Relaxed crystal structures

LaTi26Tc27 (Pm-3m), relaxed in r2SCAN:
{"group": "Pm-3m", "cell": {"a": 9.307}, "sites": [["La", "1a", 0, 0, 0], ["Ti", "6e", 0.3416, 0, 0], ["Ti", "12i", 0, 0.3342, 0.3342], ["Ti", "8g", 0.3334, 0.3334, 0.3334], ["Tc", "8g", 0.1684, 0.1684, 0.1684], ["Tc", "12j", 0.5, 0.1672, 0.1672], ["Tc", "6f", 0.1673, 0.5, 0.5], ["Tc", "1b", 0.5, 0.5, 0.5]]}

BaSc4Ti22Tc24 (P4/mmm), relaxed in r2SCAN:
{"group": "P4/mmm", "cell": {"a": 4.387, "c": 43.996}, "sites": [["Ba", "1a", 0, 0, 0], ["Sc", "4i", 0, 0.5, 0.0784], ["Tc", "2g", 0, 0, 0.1149], ["Tc", "2h", 0.5, 0.5, 0.1155], ["Ti", "4i", 0, 0.5, 0.1495], ["Tc", "2g", 0, 0, 0.1851], ["Tc", "2h", 0.5, 0.5, 0.185], ["Ti", "4i", 0, 0.5, 0.2199], ["Tc", "2g", 0, 0, 0.2549], ["Tc", "2h", 0.5, 0.5, 0.2548], ["Ti", "4i", 0, 0.5, 0.2899], ["Tc", "2g", 0, 0, 0.3249], ["Tc", "2h", 0.5, 0.5, 0.3249], ["Ti", "4i", 0, 0.5, 0.3599], ["Tc", "2g", 0, 0, 0.3949], ["Tc", "2h", 0.5, 0.5, 0.3949], ["Ti", "4i", 0, 0.5, 0.4299], ["Tc", "2g", 0, 0, 0.465], ["Tc", "2h", 0.5, 0.5, 0.465], ["Ti", "2e", 0, 0.5, 0.5]]}

BaSc4Ti22Tc24 (P4/mmm), relaxed in PBEsol:
{"group": "P4/mmm", "cell": {"a": 4.353, "c": 43.529}, "sites": [["Ba", "1a", 0, 0, 0], ["Sc", "4i", 0, 0.5, 0.0766], ["Tc", "2g", 0, 0, 0.1135], ["Tc", "2h", 0.5, 0.5, 0.114], ["Ti", "4i", 0, 0.5, 0.1482], ["Tc", "2g", 0, 0, 0.1839], ["Tc", "2h", 0.5, 0.5, 0.1839], ["Ti", "4i", 0, 0.5, 0.2188], ["Tc", "2g", 0, 0, 0.254], ["Tc", "2h", 0.5, 0.5, 0.2539], ["Ti", "4i", 0, 0.5, 0.2891], ["Tc", "2g", 0, 0, 0.3242], ["Tc", "2h", 0.5, 0.5, 0.3242], ["Ti", "4i", 0, 0.5, 0.3594], ["Tc", "2g", 0, 0, 0.3946], ["Tc", "2h", 0.5, 0.5, 0.3945], ["Ti", "4i", 0, 0.5, 0.4297], ["Tc", "2g", 0, 0, 0.4648], ["Tc", "2h", 0.5, 0.5, 0.4649], ["Ti", "2e", 0, 0.5, 0.5]]}

TiTc (Pm-3m), relaxed in PBEsol:
{"group": "Pm-3m", "cell": {"a": 3.068}, "sites": [["Ti", "1a", 0, 0, 0], ["Tc", "1b", 0.5, 0.5, 0.5]]}

BaTi2Tc3 (P4/nmm), relaxed in r2SCAN:
{"group": "P4/nmm", "origin": 2, "cell": {"a": 4.347, "c": 14.266}, "sites": [["Ba", "2c", 0.25, 0.25, 0.1339], ["Tc", "4f", 0.75, 0.25, 0.2932], ["Ti", "2c", 0.25, 0.25, 0.3893], ["Ti", "2c", 0.25, 0.25, 0.6071], ["Tc", "2b", 0.75, 0.25, 0.5]]}

BaTi28Tc26Pd4 (P4/mmm), relaxed in r2SCAN:
{"group": "P4/mmm", "cell": {"a": 4.37, "c": 48.23}, "sites": [["Ba", "1a", 0, 0, 0], ["Pd", "4i", 0, 0.5, 0.0524], ["Ti", "2g", 0, 0, 0.085], ["Ti", "2h", 0.5, 0.5, 0.0849], ["Tc", "4i", 0, 0.5, 0.1152], ["Ti", "2g", 0, 0, 0.1477], ["Ti", "2h", 0.5, 0.5, 0.1476], ["Tc", "4i", 0, 0.5, 0.1797], ["Ti", "2g", 0, 0, 0.2117], ["Ti", "2h", 0.5, 0.5, 0.2116], ["Tc", "4i", 0, 0.5, 0.2437], ["Ti", "2g", 0, 0, 0.2758], ["Ti", "2h", 0.5, 0.5, 0.2758], ["Tc", "4i", 0, 0.5, 0.3078], ["Ti", "2g", 0, 0, 0.3399], ["Ti", "2h", 0.5, 0.5, 0.3399], ["Tc", "4i", 0, 0.5, 0.3719], ["Ti", "2g", 0, 0, 0.4039], ["Ti", "2h", 0.5, 0.5, 0.4039], ["Tc", "4i", 0, 0.5, 0.4359], ["Ti", "2g", 0, 0, 0.468], ["Ti", "2h", 0.5, 0.5, 0.468], ["Tc", "2e", 0, 0.5, 0.5]]}

BaTi30Tc28 (P4/mmm), relaxed in r2SCAN:
{"group": "P4/mmm", "cell": {"a": 4.374, "c": 49.513}, "sites": [["Ba", "1a", 0, 0, 0], ["Ti", "4i", 0, 0.5, 0.0662], ["Tc", "2g", 0, 0, 0.0929], ["Tc", "2h", 0.5, 0.5, 0.0933], ["Ti", "4i", 0, 0.5, 0.1262], ["Tc", "2g", 0, 0, 0.1567], ["Tc", "2h", 0.5, 0.5, 0.1567], ["Ti", "4i", 0, 0.5, 0.1881], ["Tc", "2g", 0, 0, 0.2194], ["Tc", "2h", 0.5, 0.5, 0.2193], ["Ti", "4i", 0, 0.5, 0.2505], ["Tc", "2g", 0, 0, 0.2817], ["Tc", "2h", 0.5, 0.5, 0.2817], ["Ti", "4i", 0, 0.5, 0.3129], ["Tc", "2g", 0, 0, 0.3441], ["Tc", "2h", 0.5, 0.5, 0.3441], ["Ti", "4i", 0, 0.5, 0.3753], ["Tc", "2g", 0, 0, 0.4065], ["Tc", "2h", 0.5, 0.5, 0.4065], ["Ti", "4i", 0, 0.5, 0.4376], ["Tc", "2g", 0, 0, 0.4688], ["Tc", "2h", 0.5, 0.5, 0.4688], ["Ti", "2e", 0, 0.5, 0.5]]}

BaZr4Ti22Tc24 (P4/mmm), relaxed in r2SCAN:
{"group": "P4/mmm", "cell": {"a": 4.395, "c": 44.202}, "sites": [["Ba", "1a", 0, 0, 0], ["Zr", "4i", 0, 0.5, 0.0802], ["Tc", "2g", 0, 0, 0.116], ["Tc", "2h", 0.5, 0.5, 0.1163], ["Ti", "4i", 0, 0.5, 0.1518], ["Tc", "2g", 0, 0, 0.1867], ["Tc", "2h", 0.5, 0.5, 0.1868], ["Ti", "4i", 0, 0.5, 0.2214], ["Tc", "2g", 0, 0, 0.2563], ["Tc", "2h", 0.5, 0.5, 0.2564], ["Ti", "4i", 0, 0.5, 0.2911], ["Tc", "2g", 0, 0, 0.326], ["Tc", "2h", 0.5, 0.5, 0.3259], ["Ti", "4i", 0, 0.5, 0.3608], ["Tc", "2g", 0, 0, 0.3955], ["Tc", "2h", 0.5, 0.5, 0.3955], ["Ti", "4i", 0, 0.5, 0.4304], ["Tc", "2g", 0, 0, 0.4652], ["Tc", "2h", 0.5, 0.5, 0.4652], ["Ti", "2e", 0, 0.5, 0.5]]}

BaTi10Tc8Ge2 (P4/mmm), relaxed in r2SCAN:
{"group": "P4/mmm", "cell": {"a": 4.401, "c": 18.629}, "sites": [["Ba", "1a", 0, 0, 0], ["Ge", "2h", 0.5, 0.5, 0.0964], ["Ti", "4i", 0, 0.5, 0.1743], ["Tc", "2g", 0, 0, 0.2501], ["Tc", "2h", 0.5, 0.5, 0.2503], ["Ti", "4i", 0, 0.5, 0.3355], ["Tc", "2g", 0, 0, 0.4173], ["Tc", "2h", 0.5, 0.5, 0.4168], ["Ti", "2e", 0, 0.5, 0.5]]}

BaTi6Tc4Bi2 (P4/mmm), relaxed in r2SCAN:
{"group": "P4/mmm", "cell": {"a": 4.461, "c": 13.346}, "sites": [["Ba", "1a", 0, 0, 0], ["Bi", "2h", 0.5, 0.5, 0.1394], ["Ti", "4i", 0, 0.5, 0.2803], ["Tc", "2g", 0, 0, 0.3814], ["Tc", "2h", 0.5, 0.5, 0.383], ["Ti", "2e", 0, 0.5, 0.5]]}

BaTi12Tc10Bi2 (P4/mmm), relaxed in r2SCAN:
{"group": "P4/mmm", "cell": {"a": 4.417, "c": 22.682}, "sites": [["Ba", "1a", 0, 0, 0], ["Bi", "2h", 0.5, 0.5, 0.0832], ["Ti", "4i", 0, 0.5, 0.1673], ["Tc", "2g", 0, 0, 0.2269], ["Tc", "2h", 0.5, 0.5, 0.2271], ["Ti", "4i", 0, 0.5, 0.2982], ["Tc", "2g", 0, 0, 0.3645], ["Tc", "2h", 0.5, 0.5, 0.3638], ["Ti", "4i", 0, 0.5, 0.4324], ["Tc", "1b", 0, 0, 0.5], ["Tc", "1d", 0.5, 0.5, 0.5]]}

BaTi10Tc8Ge2 (P4/nmm), relaxed in r2SCAN:
{"group": "P4/nmm", "origin": 2, "cell": {"a": 4.4, "c": 38.124}, "sites": [["Ba", "2c", 0.25, 0.25, 0.0593], ["Ge", "2c", 0.25, 0.25, 0.901], ["Ti", "4f", 0.75, 0.25, 0.1389], ["Tc", "2c", 0.25, 0.25, 0.1754], ["Tc", "2c", 0.25, 0.25, 0.825], ["Ti", "4f", 0.75, 0.25, 0.2171], ["Tc", "2c", 0.25, 0.25, 0.2579], ["Tc", "2c", 0.25, 0.25, 0.7435], ["Ti", "4f", 0.75, 0.25, 0.296], ["Ge", "2c", 0.25, 0.25, 0.3383], ["Tc", "2c", 0.25, 0.25, 0.6622], ["Ti", "4f", 0.75, 0.25, 0.3806], ["Tc", "2c", 0.25, 0.25, 0.4182], ["Tc", "2c", 0.25, 0.25, 0.5809], ["Ti", "4f", 0.75, 0.25, 0.4598], ["Tc", "2c", 0.25, 0.25, 0.4994]]}

BaTi10Tc8Ge2 (P4/nmm), relaxed in r2SCAN:
{"group": "P4/nmm", "origin": 2, "cell": {"a": 4.432, "c": 37.666}, "sites": [["Ba", "2c", 0.25, 0.25, 0.0601], ["Ge", "2c", 0.25, 0.25, 0.9002], ["Ti", "4f", 0.75, 0.25, 0.14], ["Tc", "2c", 0.25, 0.25, 0.1761], ["Tc", "2c", 0.25, 0.25, 0.8237], ["Ti", "4f", 0.75, 0.25, 0.2189], ["Tc", "2c", 0.25, 0.25, 0.2587], ["Tc", "2c", 0.25, 0.25, 0.7413], ["Ti", "4f", 0.75, 0.25, 0.2996], ["Tc", "2c", 0.25, 0.25, 0.341], ["Tc", "2c", 0.25, 0.25, 0.6591], ["Ti", "4f", 0.75, 0.25, 0.3801], ["Tc", "2c", 0.25, 0.25, 0.423], ["Tc", "2c", 0.25, 0.25, 0.577], ["Ti", "4f", 0.75, 0.25, 0.4591], ["Ge", "2c", 0.25, 0.25, 0.5]]}
